Relaxed surfaces of Fe4Ni5Zn (Pmmm)

Miller indices refer to the conventional cell with roughly a = 2.5 Å, b = 3.5 Å, c = 12.6 Å. A slab's termination, or an adsorbate's site, needn't be the most stable one. Unless it was free, the lattice is the bulk crystal's, which may come from another functional.

A (001) slab (4 Fe, 5 Ni and 1 Zn atoms, net moment 15 μB), relaxed in r2SCAN with the first 4 atoms held:
10
Lattice="2.5351 0 0 0 3.4946 0 0 0 25.5682" pbc="T T F"
Fe 0 0 10.899
Ni 1.268 1.747 12.13
Fe 0 0 13.362
Ni 1.268 1.747 14.647
Ni 1.268 1.747 7.173
Fe 0 0 8.303
Ni 1.268 1.747 9.612
Fe 0 0 15.873
Ni 1.268 1.747 17.202
Zn 0 0 18.436

A (001) slab (8 Fe, 10 Ni and 2 Zn atoms, net moment 29.9 μB), relaxed in r2SCAN:
20
Lattice="2.5351 0 0 0 6.9892 0 0 0 26.8756" pbc="T T F"
Zn 0 0 7.134
Ni 1.268 1.714 8.43
Ni 1.268 5.275 8.43
Fe 0 3.495 9.54
Fe 0 0 9.721
Ni 1.268 1.805 10.915
Ni 1.268 5.184 10.915
Fe 0 0 12.176
Fe 0 3.495 12.221
Ni 1.268 1.747 13.438
Ni 1.268 5.242 13.438
Fe 0 0 14.654
Fe 0 3.495 14.7
Ni 1.268 1.69 15.961
Ni 1.268 5.3 15.961
Fe 0 3.495 17.154
Fe 0 0 17.335
Ni 1.268 1.78 18.445
Ni 1.268 5.209 18.445
Zn 0 3.495 19.742

A (110) slab (24 Fe, 30 Ni and 6 Zn atoms, net moment 89.7 μB), relaxed in r2SCAN:
60
Lattice="4.3173 0 0 0 12.7356 0 0 0 24.4003" pbc="T T F"
Zn 0.218 6.368 6.869
Fe 0.182 1.231 7.018
Fe 0.182 11.504 7.018
Ni 2.319 0 7.128
Fe 0.223 3.789 7.078
Fe 0.223 8.946 7.078
Ni 2.336 2.524 7.158
Ni 2.371 5.08 7.164
Ni 2.371 7.656 7.164
Ni 2.336 10.212 7.158
Ni 0.631 0 9.083
Fe 2.803 1.229 9.147
Ni 0.637 2.517 9.086
Ni 0.676 5.063 9.094
Ni 0.676 7.673 9.094
Ni 0.637 10.218 9.086
Fe 2.803 11.506 9.147
Fe 2.826 3.778 9.154
Zn 2.879 6.368 9.155
Fe 2.826 8.958 9.154
Ni 3.472 0 11.176
Fe 1.303 1.235 11.183
Ni 3.473 2.514 11.172
Fe 1.309 3.761 11.188
Ni 3.492 5.056 11.183
Zn 1.329 6.368 11.165
Ni 3.492 7.679 11.183
Fe 1.309 8.975 11.188
Ni 3.473 10.221 11.172
Fe 1.303 11.5 11.183
Ni 2.037 0 13.224
Fe 4.206 1.235 13.218
Ni 2.036 2.514 13.229
Fe 4.2 3.761 13.213
Ni 2.017 5.056 13.218
Zn 4.18 6.368 13.235
Ni 2.017 7.679 13.218
Fe 4.2 8.975 13.213
Ni 2.036 10.221 13.229
Fe 4.206 11.5 13.218
Fe 2.683 3.778 15.246
Zn 2.63 6.368 15.245
Fe 2.683 8.958 15.246
Ni 0.56 0 15.317
Fe 2.705 1.229 15.253
Ni 0.555 2.517 15.314
Ni 0.516 5.063 15.306
Ni 0.516 7.673 15.306
Ni 0.555 10.218 15.314
Fe 2.705 11.506 15.253
Ni 3.173 2.524 17.242
Ni 3.138 5.08 17.236
Ni 3.138 7.656 17.236
Ni 3.173 10.212 17.242
Ni 3.189 0 17.272
Fe 0.968 3.789 17.322
Fe 0.968 8.946 17.322
Fe 1.01 1.231 17.382
Fe 1.01 11.504 17.382
Zn 0.973 6.368 17.531

A (015) slab (20 Fe, 25 Ni and 5 Zn atoms, net moment 74.8 μB), relaxed in r2SCAN:
50
Lattice="2.5351 0 0 0 21.6219 0 0 0 22.4632" pbc="T T F"
Fe 0 2.184 6.937
Ni 1.268 0.021 7.128
Ni 1.268 4.299 7.063
Fe 0 6.482 7.081
Zn 0 15.186 7.106
Fe 0 19.499 7.13
Ni 1.268 8.637 7.168
Fe 0 10.833 7.204
Ni 1.268 12.979 7.279
Ni 1.268 17.359 7.275
Ni 1.268 2.683 8.994
Fe 0 0.57 9.106
Fe 0 4.876 9.079
Ni 1.268 7.032 9.104
Fe 0 9.208 9.187
Ni 1.268 11.391 9.23
Ni 1.268 20.038 9.158
Fe 0 13.56 9.293
Ni 1.268 15.7 9.276
Zn 0 17.877 9.296
Ni 1.268 1.25 11.12
Fe 0 3.429 11.068
Ni 1.268 5.569 11.132
Fe 0 7.738 11.148
Ni 1.268 9.884 11.232
Zn 0 20.695 11.232
Fe 0 12.031 11.315
Ni 1.268 14.2 11.331
Ni 1.268 18.519 11.344
Fe 0 16.34 11.395
Zn 0 1.891 13.167
Ni 1.268 4.069 13.188
Fe 0 6.209 13.17
Ni 1.268 8.378 13.234
Fe 0 10.561 13.276
Ni 1.268 21.353 13.305
Ni 1.268 12.736 13.359
Fe 0 14.893 13.384
Fe 0 19.199 13.358
Ni 1.268 17.085 13.469
Ni 1.268 2.409 15.188
Ni 1.268 6.79 15.185
Fe 0 0.269 15.333
Fe 0 8.936 15.259
Ni 1.268 11.131 15.296
Ni 1.268 19.748 15.335
Zn 0 4.582 15.358
Fe 0 13.287 15.382
Ni 1.268 15.47 15.4
Fe 0 17.585 15.526

A (111) slab (24 Fe, 30 Ni and 6 Zn atoms, net moment 89.8 μB), relaxed in r2SCAN with the first 22 atoms held:
60
Lattice="4.3173 0 0 1.4886 12.8999 0 0 0 26.0876" pbc="T T F"
Zn 4.169 5.307 10.914
Ni 2.01 6.598 11.122
Fe 4.169 7.877 11.328
Ni 2.01 9.109 11.526
Fe 4.169 10.378 11.731
Ni 2.01 11.594 11.927
Fe 4.169 12.81 12.123
Ni 0.521 1.179 12.327
Fe 2.68 2.412 12.526
Ni 0.521 3.69 12.732
Zn 2.68 4.981 12.94
Ni 4.839 6.272 13.148
Fe 2.68 7.55 13.354
Ni 4.839 8.783 13.552
Fe 2.68 10.052 13.757
Ni 4.839 11.268 13.953
Fe 2.68 12.484 14.149
Ni 3.35 0.853 14.353
Fe 1.191 2.085 14.552
Ni 3.35 3.364 14.758
Zn 1.191 4.655 14.966
Ni 3.35 5.945 15.174
Ni 5.086 7.416 7.225
Fe 2.945 8.521 7.349
Ni 5.074 9.783 7.556
Fe 2.935 11.031 7.646
Ni 5.076 12.245 7.933
Fe 1.451 0.567 8.041
Ni 3.591 1.816 8.347
Fe 1.47 3.06 8.509
Ni 3.604 4.32 8.743
Zn 1.44 5.601 8.719
Ni 3.524 6.868 9.066
Fe 1.355 8.159 9.351
Ni 3.483 9.434 9.495
Fe 1.321 10.693 9.724
Ni 3.46 11.923 9.869
Fe 4.141 0.237 10.115
Ni 1.974 1.503 10.28
Fe 4.144 2.741 10.524
Ni 1.99 4.028 10.685
Fe 1.208 7.227 15.357
Ni 3.376 8.458 15.6
Fe 1.209 9.719 15.771
Ni 3.378 10.936 16.011
Fe 5.518 12.155 16.157
Ni 1.871 0.517 16.399
Fe 3.997 1.776 16.529
Ni 1.827 3.046 16.773
Zn 3.967 4.381 17.056
Ni 1.794 5.641 17.184
Fe 3.916 6.92 17.39
Ni 1.776 8.144 17.541
Fe 3.904 9.394 17.845
Ni 1.752 10.623 17.956
Fe 3.876 11.826 18.241
Ni 0.226 0.206 18.324
Fe 2.336 1.449 18.573
Ni 4.492 2.653 18.692
Zn 2.285 3.992 18.993
